Relaxed structures from a DFT study of P substituting for Al at the Σ3 (112)[1-10] symmetric tilt grain boundary in L12 Al3Sc

They can include metastable forms and reference structures, such as a clean host or a free molecule. Learned potentials proposed many of the starting structures, and made any amorphous part.

A slab (Al179PSc60, net moment 0.8 μB), relaxed in r2SCAN with the first 40 atoms held:
240
Lattice="11.5587 7.0782 0 -11.5587 7.0782 0 0 0 37.88" pbc="T T F"
Sc -2.837 4.815 17.928
Sc 2.929 4.818 17.918
Sc -2.837 11.892 17.928
Sc 2.929 11.896 17.918
Al -5.735 4.847 17.97
Al 0.047 4.75 18.023
Al 5.824 4.847 17.97
Al 0.047 11.828 18.023
Al -9.948 7.14 18.99
Al -1.516 7.138 18.99
Al 1.611 7.14 18.99
Al 10.043 7.139 18.99
Al -7.164 7.185 18.992
Al -4.304 7.18 18.992
Al 4.395 7.185 18.992
Al 7.255 7.18 18.992
Sc 0.047 2.251 20.009
Sc 0.047 9.329 20.009
Al -7.126 4.617 20.231
Al -4.346 4.615 20.234
Al 4.433 4.617 20.231
Al 7.213 4.615 20.234
Al -1.445 4.704 20.295
Al 1.534 4.707 20.292
Al -1.445 11.782 20.295
Al 1.534 11.785 20.292
Sc -2.911 2.212 20.728
Sc 2.998 2.212 20.741
Al -5.736 9.197 20.747
Al 5.823 9.198 20.747
Sc -2.911 9.29 20.728
Sc 2.998 9.29 20.741
Al -7.139 6.947 21.748
Al 4.42 6.946 21.748
Al -10.132 7.026 21.709
Al -1.352 7.026 21.714
Al 1.427 7.026 21.709
Al 10.207 7.026 21.714
Al -4.331 6.947 21.751
Al 7.228 6.947 21.751
Al -2.56 7.113 6.483
Al 8.999 7.114 6.483
Al 0.108 0.629 6.585
Al 0.108 7.707 6.585
Al -5.494 7.108 6.699
Al 6.065 7.107 6.699
Al 1.718 2.564 7.124
Al 1.718 9.642 7.124
Al -1.658 2.513 7.182
Al -7.132 9.399 7.235
Al 4.427 9.399 7.235
Al -1.658 9.591 7.182
Al -4.277 9.435 7.282
Al 7.281 9.435 7.282
Sc -0.049 4.976 7.475
Sc -0.049 12.054 7.474
Al -5.761 4.738 7.982
Al 5.798 4.738 7.983
Sc 3.022 4.819 8.019
Sc 3.022 11.897 8.019
Sc -2.984 4.816 8.106
Sc -2.984 11.894 8.106
Al -10.012 7.201 8.794
Al 1.546 7.201 8.794
Al -7.165 7.205 8.936
Al -1.416 7.203 8.917
Al 4.393 7.205 8.936
Al 10.142 7.203 8.917
Al -4.236 7.224 9.043
Al 7.322 7.224 9.043
Sc 0.058 2.497 9.682
Al 2.951 2.455 9.706
Al 2.951 9.533 9.706
Sc 0.057 9.576 9.682
Al -2.844 2.459 9.78
Sc -5.725 9.545 9.846
Al -2.844 9.537 9.78
Sc 5.834 9.545 9.846
Al -1.358 4.869 10.49
Al 1.458 4.877 10.46
Al -1.358 11.947 10.49
Al 1.458 11.955 10.46
Al -7.194 4.841 10.57
Al -4.292 4.839 10.613
Al 4.365 4.841 10.57
Al 7.267 4.839 10.613
Al 0.062 0.139 11.379
Sc -8.629 7.206 11.429
Al 0.062 7.217 11.379
Sc 2.93 7.206 11.429
Al -5.74 7.195 11.454
Sc -2.831 7.193 11.476
Al 5.819 7.195 11.454
Sc 8.727 7.192 11.476
Al 1.485 2.496 12.231
Al 1.485 9.574 12.232
Al -1.378 2.487 12.253
Al -7.184 9.548 12.297
Al -4.282 9.548 12.312
Al 4.375 9.548 12.297
Al 7.276 9.547 12.312
Al -1.378 9.565 12.253
Sc -5.737 4.84 13.09
Al -2.827 4.825 13.088
Al 2.92 4.834 13.066
Sc 5.822 4.84 13.091
Sc 0.051 4.854 13.052
Al -2.827 11.903 13.088
Sc 0.05 11.933 13.052
Al 2.92 11.913 13.066
Al -10.071 7.217 13.929
Al -7.194 7.213 13.937
Al -1.385 7.215 13.943
Al 1.487 7.217 13.929
Al 4.365 7.213 13.937
Al 10.174 7.215 13.943
Al -4.278 7.213 13.951
Al 7.28 7.213 13.951
Sc -2.842 2.478 14.847
Al 0.047 2.481 14.798
Sc 2.936 2.483 14.834
Al -5.735 9.571 14.82
Sc -2.842 9.557 14.847
Al 0.047 9.559 14.798
Sc 2.936 9.562 14.835
Al 5.824 9.572 14.82
Al -7.185 4.869 15.548
Al 1.477 4.853 15.547
Al 4.373 4.869 15.548
Al 1.477 11.931 15.547
Al -1.383 4.849 15.555
Al -4.282 4.866 15.556
Al 7.277 4.866 15.556
Al -1.383 11.927 15.555
Sc -5.735 7.218 16.415
Sc 5.824 7.219 16.415
Sc 0.047 0.117 16.476
Al -8.611 7.218 16.455
Al -2.857 7.215 16.464
Sc 0.047 7.195 16.475
Al 2.948 7.218 16.455
Al 8.702 7.215 16.465
Al -1.448 2.395 17.455
Al 1.544 2.396 17.451
Al -1.449 9.473 17.455
Al 1.544 9.474 17.451
Al -7.156 9.506 17.56
Al -4.309 9.503 17.572
Al 4.403 9.506 17.56
Al 7.25 9.503 17.574
Al -2.858 4.576 22.626
Al 2.941 4.576 22.623
Al 2.944 11.649 22.624
Al -2.854 11.656 22.622
Sc -5.739 4.564 22.658
Sc 0.045 4.617 22.654
Sc 5.82 4.564 22.656
Sc 0.047 11.693 22.653
Al -1.385 2.225 23.29
Al 1.462 2.22 23.287
Al -4.287 9.28 23.346
Al -1.38 9.3 23.288
Al 1.467 9.298 23.297
Al -7.179 9.28 23.351
Al 4.384 9.28 23.36
Al 7.268 9.282 23.354
Sc -8.633 6.97 24.231
Al -5.731 6.962 24.231
Al 0.037 6.986 24.226
Sc 2.929 6.975 24.241
Al 5.828 6.968 24.236
Al 0.035 14.064 24.221
Sc -2.842 6.969 24.26
Sc 8.716 6.974 24.262
Al -7.181 4.608 25.115
Al -4.293 4.611 25.108
Al -1.401 4.613 25.095
Al 1.488 4.613 25.101
Al 4.378 4.614 25.106
Al 7.269 4.615 25.094
Al -1.399 11.69 25.087
Al 1.487 11.689 25.105
Al -2.842 2.241 25.904
Al 2.923 2.243 25.89
Sc 0.031 2.251 25.858
Sc -5.724 9.316 25.866
Al -2.833 9.318 25.874
Sc 0.037 9.326 25.87
Al 2.932 9.322 25.925
Sc 5.834 9.325 25.89
Al -10.111 6.968 26.726
Al -7.139 6.952 26.721
Al 1.447 6.964 26.735
Al 4.413 6.97 26.734
Al -4.293 6.955 26.795
Al -1.402 6.967 26.799
Al 7.271 6.968 26.794
Al 10.163 6.965 26.788
Sc -2.845 11.644 27.542
Sc -2.839 4.569 27.556
Al 0.035 4.583 27.643
Sc 2.939 4.62 27.618
Al 5.845 4.608 27.596
Al 0.022 11.661 27.643
Sc 2.923 11.7 27.62
Al -5.721 4.607 27.672
Al -7.167 9.347 28.325
Al 1.444 2.268 28.444
Al -4.302 9.32 28.352
Al -1.372 2.224 28.459
Al -1.395 9.304 28.467
Al 1.43 9.344 28.461
Al 7.248 9.318 28.468
Al 4.418 9.366 28.461
Al -8.626 7.109 28.977
Al 2.931 7.118 28.996
Al -2.847 6.864 29.348
Al 8.727 6.886 29.297
Sc 0.089 6.934 29.368
Sc -5.781 7.033 29.39
Sc 5.786 6.962 29.368
Sc 0.087 14.012 29.37
Al 4.584 4.491 30.106
Al 7.287 4.621 30.147
Al -7.066 4.517 30.21
Al -1.408 4.524 30.19
Al 1.393 4.472 30.203
Al -4.269 4.559 30.193
Al 1.325 11.544 30.2
Al -1.471 11.61 30.193
P -5.72 9.468 30.674
Sc -2.836 2.116 30.918
Sc 3.077 2.106 30.868
Al 0.057 2.313 30.941
Sc -3.022 9.226 30.862
Sc 2.917 9.191 30.937
Al 5.851 9.431 30.945
Al -0.067 9.394 30.954
Al -8.709 6.236 31.395
Al 3.025 6.176 31.399

A slab (Al179PSc60, net moment 0.8 μB), relaxed in r2SCAN with the first 40 atoms held:
240
Lattice="11.5587 7.0782 0 -11.5587 7.0782 0 0 0 37.88" pbc="T T F"
Sc -2.837 4.815 17.928
Sc 2.929 4.818 17.918
Sc -2.837 11.892 17.928
Sc 2.929 11.896 17.918
Al -5.735 4.847 17.97
Al 0.047 4.75 18.023
Al 5.824 4.847 17.97
Al 0.047 11.828 18.023
Al -9.948 7.14 18.99
Al -1.516 7.138 18.99
Al 1.611 7.14 18.99
Al 10.043 7.139 18.99
Al -7.164 7.185 18.992
Al -4.304 7.18 18.992
Al 4.395 7.185 18.992
Al 7.255 7.18 18.992
Sc 0.047 2.251 20.009
Sc 0.047 9.329 20.009
Al -7.126 4.617 20.231
Al -4.346 4.615 20.234
Al 4.433 4.617 20.231
Al 7.213 4.615 20.234
Al -1.445 4.704 20.295
Al 1.534 4.707 20.292
Al -1.445 11.782 20.295
Al 1.534 11.785 20.292
Sc -2.911 2.212 20.728
Sc 2.998 2.212 20.741
Al -5.736 9.197 20.747
Al 5.823 9.198 20.747
Sc -2.911 9.29 20.728
Sc 2.998 9.29 20.741
Al -7.139 6.947 21.748
Al 4.42 6.946 21.748
Al -10.132 7.026 21.709
Al -1.352 7.026 21.714
Al 1.427 7.026 21.709
Al 10.207 7.026 21.714
Al -4.331 6.947 21.751
Al 7.228 6.947 21.751
Al -2.519 7.153 6.463
Al 8.959 7.158 6.474
Al 0.103 0.552 6.575
Al -5.475 7.103 6.697
Al 6.015 7.176 6.683
Al 0.238 7.951 6.712
Al 1.654 2.571 7.114
Al -1.587 2.538 7.178
Al -7.161 9.384 7.227
Al -1.744 9.618 7.154
Al 4.35 9.371 7.274
Al -4.316 9.458 7.275
Al 7.329 9.455 7.266
P 1.751 9.731 7.339
Sc -0.02 5.102 7.43
Sc -0.006 11.941 7.482
Al -5.781 4.697 7.919
Sc 3.012 4.798 8.03
Al 5.793 4.771 7.976
Sc -2.981 4.846 8.074
Sc -2.978 11.918 8.101
Sc 3.008 11.852 8.083
Al -10.008 7.179 8.782
Al 1.575 7.13 8.886
Al -7.155 7.186 8.924
Al -1.434 7.236 8.931
Al 4.396 7.188 8.947
Al 10.161 7.197 8.896
Al -4.238 7.242 9.043
Al 7.322 7.236 9.013
Al 2.946 2.442 9.7
Sc 0.066 2.494 9.684
Sc 0.086 9.559 9.673
Al -2.831 2.471 9.758
Al 2.975 9.534 9.793
Sc 5.834 9.546 9.833
Sc -5.736 9.554 9.839
Al -2.843 9.554 9.774
Al -1.353 4.881 10.479
Al 1.461 4.859 10.483
Al -1.35 11.938 10.478
Al 1.465 11.95 10.499
Al -7.175 4.845 10.58
Al -4.283 4.843 10.601
Al 4.362 4.839 10.575
Al 7.264 4.845 10.603
Al 0.063 0.133 11.376
Sc -8.621 7.205 11.423
Al 0.057 7.215 11.403
Sc 2.925 7.211 11.442
Al 5.821 7.198 11.446
Al -5.734 7.2 11.453
Sc -2.829 7.201 11.477
Sc 8.729 7.194 11.459
Al -1.38 2.485 12.247
Al 1.484 2.486 12.233
Al -7.183 9.547 12.296
Al 4.385 9.548 12.309
Al 7.279 9.547 12.307
Al -4.284 9.554 12.308
Al -1.381 9.569 12.254
Al 1.478 9.568 12.259
Sc -5.729 4.842 13.09
Al -2.826 4.824 13.082
Sc 0.047 4.847 13.055
Al 2.919 4.831 13.071
Sc 5.822 4.844 13.086
Al -2.831 11.908 13.085
Sc 0.046 11.93 13.057
Al 2.924 11.911 13.068
Al -10.071 7.215 13.927
Al -7.193 7.215 13.936
Al -4.276 7.216 13.949
Al -1.385 7.217 13.946
Al 1.484 7.215 13.94
Al 4.369 7.216 13.941
Al 7.285 7.214 13.946
Al 10.172 7.216 13.938
Sc -2.842 2.479 14.842
Al 0.046 2.477 14.795
Sc 2.934 2.482 14.833
Al -5.736 9.574 14.818
Sc -2.844 9.56 14.85
Al 0.046 9.558 14.804
Sc 2.938 9.562 14.846
Al 5.828 9.573 14.822
Al -7.182 4.869 15.55
Al 4.374 4.868 15.548
Al 1.478 11.932 15.549
Al -1.384 4.848 15.556
Al 1.475 4.85 15.55
Al -4.278 4.867 15.554
Al 7.276 4.868 15.554
Al -1.385 11.93 15.554
Sc -5.734 7.219 16.413
Sc 5.824 7.219 16.415
Sc 0.047 0.117 16.475
Al -8.61 7.219 16.455
Al -2.857 7.216 16.466
Sc 0.046 7.195 16.479
Al 2.948 7.217 16.459
Al 8.702 7.215 16.461
Al 1.543 2.396 17.45
Al -1.449 2.394 17.454
Al -1.451 9.473 17.458
Al 1.544 9.474 17.455
Al -7.155 9.507 17.559
Al -4.311 9.504 17.572
Al 4.404 9.506 17.565
Al 7.251 9.504 17.572
Al -2.857 4.576 22.625
Al 2.944 4.574 22.623
Al -2.857 11.654 22.625
Al 2.944 11.652 22.623
Sc -5.739 4.563 22.656
Sc 0.046 4.615 22.651
Sc 5.82 4.563 22.656
Sc 0.046 11.694 22.651
Al -1.382 2.222 23.289
Al 1.465 2.219 23.291
Al -4.29 9.28 23.35
Al -1.382 9.3 23.289
Al 1.465 9.297 23.291
Al -7.175 9.28 23.356
Al 4.384 9.28 23.356
Al 7.269 9.28 23.35
Sc -8.63 6.973 24.236
Al -5.73 6.965 24.233
Al 0.036 6.984 24.223
Sc 2.929 6.974 24.237
Al 5.829 6.965 24.233
Al 0.036 14.062 24.223
Sc -2.843 6.971 24.262
Sc 8.715 6.971 24.262
Al -7.177 4.609 25.11
Al -4.293 4.61 25.101
Al -1.399 4.611 25.089
Al 1.488 4.612 25.1
Al 4.382 4.61 25.11
Al 7.265 4.61 25.101
Al -1.399 11.689 25.089
Al 1.488 11.69 25.101
Al -2.841 2.234 25.895
Sc 0.035 2.249 25.861
Al 2.933 2.243 25.914
Sc -5.723 9.32 25.879
Al -2.841 9.313 25.895
Sc 0.035 9.327 25.861
Al 2.933 9.321 25.914
Sc 5.836 9.319 25.879
Al -10.111 6.967 26.728
Al -7.14 6.963 26.731
Al 1.448 6.968 26.729
Al 4.419 6.963 26.732
Al -4.289 6.959 26.797
Al -1.398 6.962 26.791
Al 7.269 6.959 26.797
Al 10.16 6.962 26.791
Sc -2.843 4.563 27.541
Sc -2.844 11.641 27.541
Al -5.716 4.585 27.649
Al 0.029 4.587 27.64
Sc 2.933 4.627 27.607
Al 5.842 4.586 27.65
Al 0.028 11.665 27.639
Sc 2.933 11.706 27.609
Al -1.379 2.226 28.45
Al 1.449 2.274 28.44
Al -7.138 9.353 28.442
Al 1.449 9.351 28.44
Al 4.42 9.351 28.442
Al -4.306 9.302 28.455
Al -1.379 9.305 28.45
Al 7.253 9.302 28.456
Al -8.625 7.114 28.989
Al 2.934 7.111 28.992
Al -2.844 6.848 29.329
Al 8.715 6.848 29.329
Sc -5.774 6.953 29.366
Sc 0.089 6.952 29.364
Sc 5.785 6.953 29.367
Sc 0.089 14.03 29.363
Al -7.055 4.489 30.184
Al -4.26 4.541 30.177
Al -1.425 4.542 30.18
Al 1.368 4.493 30.178
Al 4.499 4.491 30.185
Al 7.297 4.541 30.177
Al -1.427 11.62 30.18
Al 1.364 11.569 30.177
Sc -2.84 2.107 30.911
Sc 2.938 2.115 30.923
Al 0.014 2.34 30.922
Sc -2.841 9.185 30.911
Sc 2.938 9.195 30.923
Al -5.701 9.417 30.928
Al 0.012 9.417 30.923
Al 5.859 9.416 30.929
Al -8.631 6.217 31.401
Al 2.927 6.22 31.407

A slab (Al179PSc60, net moment 0.1 μB), relaxed in r2SCAN with the first 40 atoms held:
240
Lattice="11.5587 7.0782 0 -11.5587 7.0782 0 0 0 37.88" pbc="T T F"
Sc -2.837 4.815 17.928
Sc 2.929 4.818 17.918
Sc -2.837 11.892 17.928
Sc 2.929 11.896 17.918
Al -5.735 4.847 17.97
Al 0.047 4.75 18.023
Al 5.824 4.847 17.97
Al 0.047 11.828 18.023
Al -9.948 7.14 18.99
Al -1.516 7.138 18.99
Al 1.611 7.14 18.99
Al 10.043 7.139 18.99
Al -7.164 7.185 18.992
Al -4.304 7.18 18.992
Al 4.395 7.185 18.992
Al 7.255 7.18 18.992
Sc 0.047 2.251 20.009
Sc 0.047 9.329 20.009
Al -7.126 4.617 20.231
Al -4.346 4.615 20.234
Al 4.433 4.617 20.231
Al 7.213 4.615 20.234
Al -1.445 4.704 20.295
Al 1.534 4.707 20.292
Al -1.445 11.782 20.295
Al 1.534 11.785 20.292
Sc -2.911 2.212 20.728
Sc 2.998 2.212 20.741
Al -5.736 9.197 20.747
Al 5.823 9.198 20.747
Sc -2.911 9.29 20.728
Sc 2.998 9.29 20.741
Al -7.139 6.947 21.748
Al 4.42 6.946 21.748
Al -10.132 7.026 21.709
Al -1.352 7.026 21.714
Al 1.427 7.026 21.709
Al 10.207 7.026 21.714
Al -4.331 6.947 21.751
Al 7.228 6.947 21.751
Al -2.419 7.012 6.404
Al 8.891 7.101 6.515
Al 0.061 0.622 6.617
Al -5.314 6.787 6.605
Al 0.166 7.712 6.591
Al 6.004 7.073 6.82
Al 1.776 2.536 7.114
Al -7.16 8.988 7.073
Al -4.228 9.11 7.138
Al 1.727 9.67 7.101
Al -1.704 2.513 7.179
P 5.817 3.84 7.215
Al -1.658 9.574 7.175
Al 4.449 9.418 7.258
Al 7.246 9.445 7.322
Sc 0.05 4.943 7.482
Sc -0.13 12.047 7.495
Sc 3.386 4.715 7.939
Sc -3.339 11.812 7.98
Sc 3.012 11.893 8.035
Al -5.768 4.696 8.057
Sc -2.983 4.818 8.117
Al 1.63 7.136 8.747
Al -10.015 7.176 8.793
Al -1.403 7.178 8.889
Al 10.076 7.182 8.918
Al -7.121 7.141 8.977
Al 4.448 7.226 8.992
Al -4.272 7.191 9.059
Al 7.303 7.259 9.092
Al 2.968 2.442 9.689
Sc 0.062 2.469 9.658
Al -2.862 9.528 9.74
Sc 0.054 9.546 9.669
Al 2.95 9.51 9.689
Sc -5.732 9.622 9.708
Al -2.843 2.463 9.796
Sc 5.835 9.571 9.891
Al 1.499 4.859 10.409
Al -1.408 11.932 10.446
Al 1.425 11.948 10.448
Al -1.327 4.855 10.474
Al -7.208 4.834 10.6
Al -4.288 4.843 10.632
Al 4.377 4.843 10.62
Al 7.273 4.847 10.664
Al 0.051 0.122 11.371
Sc -8.644 7.194 11.431
Al -5.74 7.215 11.44
Al 0.077 7.193 11.356
Sc 2.935 7.206 11.435
Sc -2.816 7.185 11.458
Al 5.826 7.211 11.498
Sc 8.731 7.203 11.507
Al -1.366 2.486 12.249
Al 1.495 2.496 12.211
Al -1.389 9.563 12.23
Al 1.482 9.568 12.22
Al -7.175 9.546 12.274
Al -4.287 9.547 12.285
Al 4.369 9.55 12.319
Al 7.283 9.555 12.335
Sc 0.057 4.848 13.049
Al 2.923 4.823 13.046
Sc 0.044 11.922 13.045
Sc -5.737 4.845 13.096
Al -2.819 4.828 13.089
Sc 5.823 4.838 13.118
Al -2.83 11.892 13.071
Al 2.912 11.909 13.072
Al -10.073 7.215 13.927
Al -7.193 7.219 13.929
Al -4.276 7.218 13.939
Al -1.384 7.212 13.934
Al 1.488 7.211 13.926
Al 10.177 7.21 13.949
Al 4.363 7.216 13.952
Al 7.285 7.218 13.97
Al 0.052 2.48 14.799
Sc 2.937 2.484 14.824
Al -5.732 9.564 14.807
Sc -2.839 9.555 14.835
Al 0.045 9.554 14.793
Sc 2.93 9.561 14.839
Al 5.824 9.574 14.833
Sc -2.835 2.48 14.855
Al 1.474 4.846 15.549
Al -7.184 4.868 15.55
Al 1.476 11.929 15.546
Al -1.381 4.85 15.554
Al -4.281 4.868 15.556
Al 4.374 4.864 15.552
Al 7.277 4.858 15.559
Al -1.379 11.92 15.559
Sc -5.733 7.218 16.409
Sc 5.825 7.216 16.422
Sc 0.047 0.116 16.476
Al -8.611 7.221 16.455
Al -2.855 7.215 16.461
Sc 0.048 7.194 16.474
Al 2.948 7.219 16.459
Al 8.704 7.216 16.47
Al 1.544 2.397 17.449
Al -1.448 2.395 17.46
Al -1.448 9.473 17.451
Al 1.543 9.474 17.451
Al -7.156 9.506 17.558
Al -4.309 9.504 17.566
Al 4.404 9.507 17.562
Al 7.249 9.505 17.58
Al -2.857 4.576 22.625
Al 2.944 4.575 22.624
Al -2.857 11.656 22.625
Al 2.944 11.652 22.624
Sc -5.739 4.563 22.656
Sc 0.046 4.616 22.652
Sc 5.819 4.564 22.656
Sc 0.046 11.694 22.652
Al -1.383 2.222 23.289
Al 1.465 2.22 23.29
Al -4.291 9.28 23.35
Al -1.381 9.3 23.288
Al 1.465 9.298 23.291
Al -7.175 9.281 23.355
Al 4.384 9.28 23.356
Al 7.269 9.28 23.35
Sc -8.63 6.974 24.236
Al -5.73 6.966 24.233
Al 0.036 6.985 24.223
Sc 2.929 6.974 24.237
Al 5.828 6.966 24.233
Al 0.036 14.063 24.223
Sc -2.843 6.971 24.261
Sc 8.715 6.971 24.262
Al -7.177 4.61 25.11
Al -4.293 4.611 25.101
Al -1.399 4.612 25.089
Al 1.488 4.613 25.101
Al 4.381 4.61 25.111
Al 7.265 4.611 25.101
Al -1.399 11.69 25.089
Al 1.488 11.691 25.101
Al -2.841 2.235 25.895
Al 2.933 2.244 25.914
Sc 0.035 2.25 25.861
Sc -5.723 9.32 25.879
Al -2.841 9.313 25.895
Sc 0.035 9.328 25.861
Al 2.933 9.322 25.914
Sc 5.836 9.32 25.879
Al -10.111 6.968 26.728
Al -7.14 6.963 26.731
Al 1.448 6.968 26.729
Al 4.419 6.963 26.732
Al -4.29 6.959 26.797
Al -1.398 6.962 26.791
Al 7.269 6.959 26.797
Al 10.16 6.963 26.791
Sc -2.843 4.563 27.541
Sc -2.843 11.641 27.541
Al -5.717 4.586 27.65
Al 0.029 4.588 27.64
Sc 2.933 4.628 27.608
Al 5.842 4.586 27.65
Al 0.028 11.666 27.639
Sc 2.933 11.706 27.608
Al 1.448 2.274 28.44
Al -7.138 9.353 28.442
Al 1.448 9.352 28.44
Al 4.42 9.352 28.442
Al -1.379 2.227 28.45
Al -4.306 9.303 28.455
Al -1.379 9.305 28.45
Al 7.253 9.303 28.456
Al -8.625 7.114 28.99
Al 2.934 7.114 28.992
Al -2.844 6.848 29.329
Al 8.715 6.848 29.33
Sc -5.774 6.954 29.366
Sc 0.089 6.953 29.364
Sc 5.785 6.954 29.366
Sc 0.089 14.031 29.363
Al -7.057 4.49 30.185
Al -4.261 4.541 30.177
Al -1.426 4.542 30.18
Al 1.366 4.492 30.178
Al 4.501 4.491 30.185
Al 7.298 4.541 30.177
Al -1.426 11.62 30.18
Al 1.365 11.57 30.177
Sc -2.84 2.107 30.911
Sc 2.938 2.116 30.923
Al 0.013 2.339 30.922
Sc -2.841 9.186 30.911
Sc 2.938 9.194 30.923
Al -5.701 9.417 30.929
Al 0.013 9.417 30.923
Al 5.858 9.417 30.928
Al -8.632 6.218 31.402
Al 2.927 6.219 31.404
